Relaxed crystal structures

Mg2CdZn2Se5 (Imm2), relaxed in r2SCANh:
{"group": "Imm2", "cell": {"a": 4.133, "b": 20.672, "c": 5.906}, "sites": [["Mg", "4d", 0, 0.2002, 0], ["Cd", "2a", 0, 0, 0.0048], ["Zn", "4d", 0, 0.4002, 0.0016], ["Se", "2b", 0, 0.5, 0.2272], ["Se", "4d", 0, 0.1029, 0.2702], ["Se", "4d", 0, 0.3033, 0.2445]]}
